Relaxed surfaces of AgUF6 (P42/mcm)

Miller indices refer to the conventional cell with roughly a = 5.3 Å, c = 9.1 Å. A slab's termination, or an adsorbate's site, needn't be the most stable one. Unless it was free, the lattice is the bulk crystal's, which may come from another functional.

A (110) slab with CO added as an adsorbate (4 Ag, 1 C, 24 F, 1 O and 4 U atoms), relaxed in r2SCAN+rVV10 with the first 19 atoms held:
34
Lattice="7.4645 0 0 0 8.8892 0 0 0 23.3229" pbc="T T F"
F 0 0 6.478
F 0 3.023 6.911
F 0 5.866 6.911
U 0 4.445 8.36
F 2.139 4.445 8.418
F 5.326 4.445 8.418
U 0 0 8.484
F 1.599 1.387 8.483
F 5.865 1.387 8.483
F 1.599 7.502 8.483
F 5.865 7.502 8.483
Ag 3.732 2.392 8.65
Ag 3.732 6.497 8.65
F 0 3.049 9.92
F 0 5.84 9.92
F 3.732 0 10.263
F 0 0 10.56
F 3.732 3.049 10.903
F 3.732 5.84 10.903
Ag 7.46 2.34 12.119
Ag 7.463 6.424 12.21
F 2.235 1.338 12.309
F 5.226 1.339 12.314
F 2.071 7.45 12.331
F 5.391 7.45 12.335
U 3.731 8.77 12.338
F 1.608 4.491 12.385
F 5.853 4.488 12.39
U 3.73 4.437 12.462
F 3.729 5.908 13.873
F 3.722 3.068 13.965
C 0.037 2.21 14.227
F 3.727 8.835 14.353
O 0.092 1.961 15.321

A (110) slab (4 Ag, 24 F and 4 U atoms), relaxed in r2SCAN+rVV10 with the first 19 atoms held:
32
Lattice="7.4645 0 0 0 8.8892 0 0 0 23.3229" pbc="T T F"
F 0 0 6.478
F 0 3.023 6.911
F 0 5.866 6.911
U 0 4.445 8.36
F 2.139 4.445 8.418
F 5.326 4.445 8.418
U 0 0 8.484
F 1.599 1.387 8.483
F 5.865 1.387 8.483
F 1.599 7.502 8.483
F 5.865 7.502 8.483
Ag 3.732 2.392 8.65
Ag 3.732 6.497 8.65
F 0 3.049 9.92
F 0 5.84 9.92
F 3.732 0 10.263
F 0 0 10.56
F 3.732 3.049 10.903
F 3.732 5.84 10.903
Ag 7.454 2.394 12.177
Ag 7.454 6.493 12.175
U 3.723 0 12.339
F 2.126 1.39 12.333
F 5.322 1.388 12.346
F 2.124 7.502 12.334
F 5.323 7.503 12.347
F 1.585 4.441 12.401
F 5.863 4.44 12.414
U 3.723 4.444 12.463
F 3.716 3.022 13.91
F 3.717 5.867 13.91
F 3.713 0 14.345

A (110) slab (4 Ag, 24 F and 4 U atoms), relaxed in HSE06+D4 with the first 19 atoms held:
32
Lattice="7.4645 0 0 0 8.8892 0 0 0 23.3229" pbc="T T F"
F 0 0 6.478
F 0 3.023 6.911
F 0 5.866 6.911
U 0 4.445 8.36
F 2.139 4.445 8.418
F 5.326 4.445 8.418
U 0 0 8.484
F 1.599 1.387 8.483
F 5.865 1.387 8.483
F 1.599 7.502 8.483
F 5.865 7.502 8.483
Ag 3.732 2.392 8.65
Ag 3.732 6.497 8.65
F 0 3.049 9.92
F 0 5.84 9.92
F 3.732 0 10.263
F 0 0 10.56
F 3.732 3.049 10.903
F 3.732 5.84 10.903
Ag 0 2.38 12.212
Ag 0 6.51 12.212
U 3.732 0 12.331
F 2.152 1.377 12.348
F 5.312 1.377 12.348
F 2.152 7.513 12.348
F 5.312 7.513 12.348
F 1.617 4.445 12.419
F 5.847 4.445 12.419
U 3.732 4.445 12.452
F 3.732 3.047 13.906
F 3.732 5.842 13.906
F 3.732 0 14.326

A (110) slab with CO added as an adsorbate (4 Ag, 1 C, 24 F, 1 O and 4 U atoms), relaxed in HSE06+D4 with the first 19 atoms held:
34
Lattice="7.4645 0 0 0 8.8892 0 0 0 23.3229" pbc="T T F"
F 0 0 6.478
F 0 3.023 6.911
F 0 5.866 6.911
U 0 4.445 8.36
F 2.139 4.445 8.418
F 5.326 4.445 8.418
U 0 0 8.484
F 1.599 1.387 8.483
F 5.865 1.387 8.483
F 1.599 7.502 8.483
F 5.865 7.502 8.483
Ag 3.732 2.392 8.65
Ag 3.732 6.497 8.65
F 0 3.049 9.92
F 0 5.84 9.92
F 3.732 0 10.263
F 0 0 10.56
F 3.732 3.049 10.903
F 3.732 5.84 10.903
Ag 7.434 2.331 12.206
Ag 7.461 6.442 12.25
F 2.24 1.328 12.315
F 5.222 1.334 12.334
F 2.098 7.462 12.338
F 5.366 7.463 12.348
U 3.731 8.782 12.327
F 1.625 4.481 12.407
F 5.832 4.465 12.419
U 3.728 4.437 12.451
F 3.729 5.873 13.878
F 3.704 3.087 13.955
F 3.716 8.834 14.335
C 0.194 2.243 14.368
O 0.416 2.114 15.456
